Relaxed structures: Fm-3m SrF2(111) on C2/c SrAl4O7(110)

6 cells of SrF2(111) on 2 of SrAl4O7(110), with [10-1] along [1-10]; the film is strained by +2.8% and −4.2% in the plane and +0.9% along its normal. The learned potential PET-MAD placed the film on the substrate, for up to three pairs of terminations. DFT then relaxed up to 6 Å on each side of the interface, with the rest of the substrate held and the rest of the film rigid, and the same atoms of each slab alone.

The interface (48 Al, 72 F, 84 O and 48 Sr atoms), relaxed in r2SCAN+rVV10:
252
Lattice="-1.8012 7.7044 0 -11.0682 0 0 0 0 56" pbc="T T F"
O -8.053 6.036 7.504
O -2.519 6.036 7.504
O -8.658 1.975 8.021
O -3.124 1.975 8.021
Al -12.146 5.313 7.954
Al -6.612 5.313 7.954
O -10.878 6.394 8.155
O -5.344 6.394 8.155
Sr -10.614 0.814 8.271
Sr -5.08 0.814 8.271
O -6.564 3.835 8.829
O -1.03 3.835 8.829
Al -9.27 6.119 8.768
Al -3.736 6.119 8.768
Al -8.206 3.027 9.252
Al -2.672 3.027 9.252
O -9.335 4.457 9.515
O -3.801 4.457 9.515
O -8.644 7.379 9.783
O -3.11 7.379 9.783
Al -10.879 3.785 10.183
Al -5.345 3.785 10.183
O -10.543 2.111 10.451
O -5.009 2.111 10.451
O -7.761 2.392 10.835
O -2.227 2.392 10.835
Al -7.399 0.696 11.059
Al -1.865 0.696 11.059
O -11.422 4.804 11.448
O -5.888 4.804 11.448
O -8.983 0.021 11.61
O -3.449 0.021 11.61
Al -10.166 1.314 11.952
Al -4.632 1.314 11.952
O -6.221 0.597 12.419
O -0.687 0.597 12.419
Al -10.877 6.133 12.411
Al -5.342 6.133 12.411
Sr -7.753 3.866 12.888
Sr -2.219 3.866 12.888
O -9.305 5.87 13.125
O -3.771 5.87 13.125
O -9.62 2.233 13.3
O -4.086 2.233 13.3
O -12.072 6.279 13.693
O -6.538 6.279 13.693
Al -8.112 7.034 13.684
Al -2.578 7.034 13.684
Al -10.161 2.703 14.873
Al -4.627 2.703 14.873
O -11.735 3.458 14.864
O -6.201 3.458 14.864
O -8.653 7.504 15.257
O -3.119 7.504 15.257
O -8.968 3.868 15.432
O -3.434 3.868 15.432
Sr -10.52 5.871 15.669
Sr -4.986 5.871 15.669
O -10.254 1.434 16.134
O -4.72 1.434 16.134
Al -7.394 3.62 16.145
Al -1.86 3.62 16.145
Al -6.309 0.718 16.608
Al -0.775 0.718 16.608
O -7.487 2.023 16.951
O -1.953 2.023 16.951
O -6.853 4.965 17.088
O -1.319 4.965 17.088
Al -9.076 1.347 17.48
Al -3.542 1.347 17.48
O -10.52 7.37 17.748
O -4.986 7.37 17.748
O -7.753 7.637 18.119
O -2.219 7.637 18.119
Al -7.395 5.956 18.386
Al -1.861 5.956 18.386
O -9.619 2.338 18.779
O -4.085 2.338 18.779
O -8.985 5.28 18.916
O -3.451 5.28 18.916
Al -10.162 6.585 19.259
Al -4.628 6.585 19.259
Al -9.078 3.683 19.722
Al -3.543 3.683 19.722
O -11.752 5.869 19.733
O -6.218 5.869 19.733
Sr -5.952 1.432 20.198
Sr -0.418 1.432 20.198
O -7.504 3.435 20.435
O -1.97 3.435 20.435
O -9.62 7.504 20.609
O -4.086 7.504 20.609
O -10.271 3.845 21.003
O -4.737 3.845 21.003
Al -11.845 4.6 20.993
Al -6.311 4.6 20.993
Al -8.36 0.269 22.183
Al -2.826 0.269 22.183
O -9.934 1.024 22.173
O -4.4 1.024 22.173
O -6.852 5.07 22.567
O -1.318 5.07 22.567
O -7.167 1.433 22.742
O -1.633 1.433 22.742
Sr -8.719 3.437 22.979
Sr -3.185 3.437 22.979
O -10.237 6.662 23.386
Al -11.135 1.163 23.455
Al -5.586 1.199 23.455
O -4.691 6.72 23.486
Al -11.82 5.978 23.903
Al -6.294 5.996 23.907
O -7.463 7.305 24.241
O -1.931 7.273 24.277
O -10.651 2.517 24.405
O -5.028 2.534 24.41
Al -9.057 6.633 24.726
Al -3.516 6.611 24.866
O -8.66 4.97 25.013
O -3.202 4.909 25.167
O -11.465 5.173 25.401
O -5.917 5.217 25.421
Al -11.18 3.492 25.714
Al -5.507 3.554 25.706
O -7.907 0.003 25.907
O -3.982 7.633 26.184
O -7.11 2.922 26.28
O -1.628 2.874 26.502
Al -8.313 4.261 26.569
Al -2.752 4.303 26.774
Al -7.214 1.236 26.894
O -9.884 3.423 26.939
O -4.396 3.471 27.158
O -5.587 0.831 27.349
Al -1.693 1.206 27.263
Sr -11.441 6.708 27.39
Sr -5.959 6.508 27.472
O -7.987 5.224 27.944
O -11.147 1.074 27.967
O -2.223 5.402 27.966
Al -4.521 1.964 28.062
Al -9.843 2.176 28.137
O -8.328 1.365 28.25
O -3.024 1.211 28.442
F -5.276 2.103 29.654
F -9.827 3.012 29.679
F -10.47 6.713 29.745
F -5.988 5.74 29.843
Sr -8.573 5.203 30.314
F -2.45 4.173 30.447
F -1.373 0.388 30.501
Sr -7.809 1.209 30.698
Sr -1.649 6.339 30.73
Sr -3.651 0.101 30.911
Sr -0.837 2.578 30.971
Sr -4.716 4.011 31.016
F -7.131 3.453 31.447
F -7.89 7.37 31.394
F -10.007 0.949 31.627
F -10.896 4.728 31.62
F -3.219 2.205 31.849
F -3.996 6.072 31.838
F -7.747 1.259 33.243
F -8.642 5.156 33.252
F -1.591 6.4 33.278
F -0.734 2.547 33.375
F -4.795 3.862 33.409
F -5.651 7.689 33.366
Sr -10.13 0.858 34.138
Sr -7.106 3.452 34.146
Sr -11 4.743 34.109
Sr -7.955 7.284 34.142
Sr -3.092 2.158 34.246
Sr -3.954 6.019 34.228
F -1.422 0.475 35.025
F -5.412 1.759 35.025
F -9.401 3.043 35.025
F -2.323 4.327 35.025
F -6.312 5.611 35.025
F -10.302 6.895 35.025
F -10.165 0.845 36.677
F -3.086 2.129 36.677
F -7.075 3.413 36.677
F -11.065 4.697 36.677
F -3.986 5.981 36.677
F -7.976 7.266 36.677
Sr -1.438 0.446 37.532
Sr -5.428 1.73 37.532
Sr -9.418 3.014 37.532
Sr -2.339 4.298 37.532
Sr -6.329 5.582 37.532
Sr -10.318 6.866 37.532
F -3.782 0.047 38.389
F -7.771 1.331 38.389
F -0.693 2.615 38.389
F -4.682 3.899 38.389
F -8.672 5.183 38.389
F -1.593 6.467 38.389
F -1.456 0.417 40.04
F -5.445 1.701 40.04
F -9.435 2.985 40.04
F -2.357 4.269 40.04
F -6.346 5.553 40.04
F -10.336 6.838 40.04
Sr -3.798 0.018 40.896
Sr -7.788 1.302 40.896
Sr -0.709 2.586 40.896
Sr -4.699 3.87 40.896
Sr -8.688 5.154 40.896
Sr -1.61 6.438 40.896
F -10.131 0.903 41.752
F -3.052 2.187 41.752
F -7.042 3.471 41.752
F -11.031 4.755 41.752
F -3.953 6.039 41.752
F -7.942 7.323 41.752
F -7.805 1.273 43.404
F -0.726 2.557 43.404
F -4.716 3.841 43.404
F -8.706 5.125 43.404
F -1.627 6.41 43.404
F -5.617 7.694 43.404
Sr -10.149 0.874 44.262
Sr -3.07 2.158 44.262
Sr -7.06 3.442 44.262
Sr -11.049 4.726 44.262
Sr -3.971 6.01 44.262
Sr -7.96 7.294 44.262
F -1.42 0.477 45.122
F -5.409 1.761 45.122
F -9.399 3.045 45.122
F -2.32 4.329 45.122
F -6.31 5.613 45.122
F -10.3 6.897 45.122
F -10.17 0.83 46.746
F -3.092 2.114 46.746
F -7.081 3.398 46.746
F -11.071 4.683 46.746
F -3.992 5.966 46.746
F -7.982 7.251 46.746
Sr -1.445 0.43 47.606
Sr -5.435 1.714 47.606
Sr -9.424 2.998 47.606
Sr -2.346 4.282 47.606
Sr -6.335 5.566 47.606
Sr -10.325 6.85 47.606
F -3.797 0.021 48.445
F -7.787 1.305 48.445
F -0.708 2.589 48.445
F -4.698 3.873 48.445
F -8.687 5.157 48.445
F -1.609 6.441 48.445

The strained slab of Fm-3m SrF2(111) alone (72 F and 36 Sr atoms), relaxed in r2SCAN+rVV10:
108
Lattice="-1.8012 7.7044 0 -11.0682 0 0 0 0 32" pbc="T T F"
F -1.417 0.442 6.767
F -5.405 1.726 6.766
F -9.397 3.011 6.766
F -2.316 4.295 6.767
F -6.308 5.579 6.766
F -10.3 6.863 6.768
Sr -3.768 0.032 7.606
Sr -7.761 1.317 7.609
Sr -0.682 2.601 7.61
Sr -4.671 3.883 7.609
Sr -8.661 5.169 7.609
Sr -1.58 6.452 7.608
F -10.101 0.918 8.471
F -3.024 2.201 8.469
F -7.013 3.484 8.47
F -11.001 4.769 8.472
F -3.921 6.052 8.47
F -7.917 7.338 8.468
F -7.786 1.273 10.095
F -0.709 2.557 10.095
F -4.697 3.841 10.094
F -8.686 5.125 10.094
F -1.609 6.409 10.094
F -5.598 7.694 10.093
Sr -10.13 0.876 10.955
Sr -3.052 2.16 10.955
Sr -7.042 3.444 10.955
Sr -11.031 4.729 10.955
Sr -3.953 6.012 10.955
Sr -7.942 7.296 10.953
F -1.403 0.477 11.813
F -5.393 1.761 11.813
F -9.382 3.045 11.813
F -2.304 4.329 11.813
F -6.293 5.613 11.813
F -10.283 6.897 11.813
F -10.145 0.847 13.465
F -3.067 2.131 13.465
F -7.056 3.416 13.465
F -11.046 4.7 13.465
F -3.967 5.984 13.465
F -7.957 7.268 13.465
Sr -1.419 0.448 14.321
Sr -5.409 1.732 14.321
Sr -9.399 3.016 14.321
Sr -2.32 4.3 14.321
Sr -6.31 5.584 14.321
Sr -10.299 6.868 14.321
F -3.763 0.049 15.177
F -7.752 1.333 15.177
F -0.674 2.617 15.177
F -4.663 3.901 15.177
F -8.653 5.185 15.177
F -1.574 6.469 15.177
F -1.437 0.419 16.829
F -5.426 1.703 16.829
F -9.416 2.987 16.829
F -2.337 4.272 16.829
F -6.327 5.556 16.829
F -10.317 6.84 16.829
Sr -3.779 0.02 17.685
Sr -7.769 1.304 17.685
Sr -0.69 2.588 17.685
Sr -4.68 3.872 17.685
Sr -8.669 5.156 17.685
Sr -1.591 6.44 17.685
F -10.112 0.905 18.541
F -3.033 2.189 18.541
F -7.023 3.473 18.541
F -11.012 4.757 18.541
F -3.934 6.041 18.541
F -7.923 7.325 18.541
F -7.786 1.275 20.193
F -0.707 2.559 20.193
F -4.697 3.844 20.193
F -8.687 5.128 20.193
F -1.608 6.412 20.193
F -5.598 7.696 20.193
Sr -10.13 0.876 21.051
Sr -3.051 2.16 21.051
Sr -7.041 3.444 21.051
Sr -11.03 4.728 21.051
Sr -3.952 6.012 21.051
Sr -7.941 7.296 21.051
F -1.401 0.479 21.91
F -5.39 1.763 21.91
F -9.38 3.047 21.91
F -2.301 4.331 21.91
F -6.291 5.615 21.91
F -10.281 6.899 21.91
F -10.151 0.832 23.534
F -3.073 2.117 23.534
F -7.062 3.401 23.534
F -11.052 4.685 23.534
F -3.973 5.969 23.534
F -7.963 7.253 23.534
Sr -1.426 0.432 24.394
Sr -5.416 1.716 24.394
Sr -9.405 3 24.394
Sr -2.327 4.284 24.394
Sr -6.316 5.569 24.394
Sr -10.306 6.853 24.394
F -3.778 0.023 25.234
F -7.768 1.307 25.234
F -0.689 2.591 25.234
F -4.679 3.875 25.234
F -8.668 5.159 25.234
F -1.59 6.443 25.234
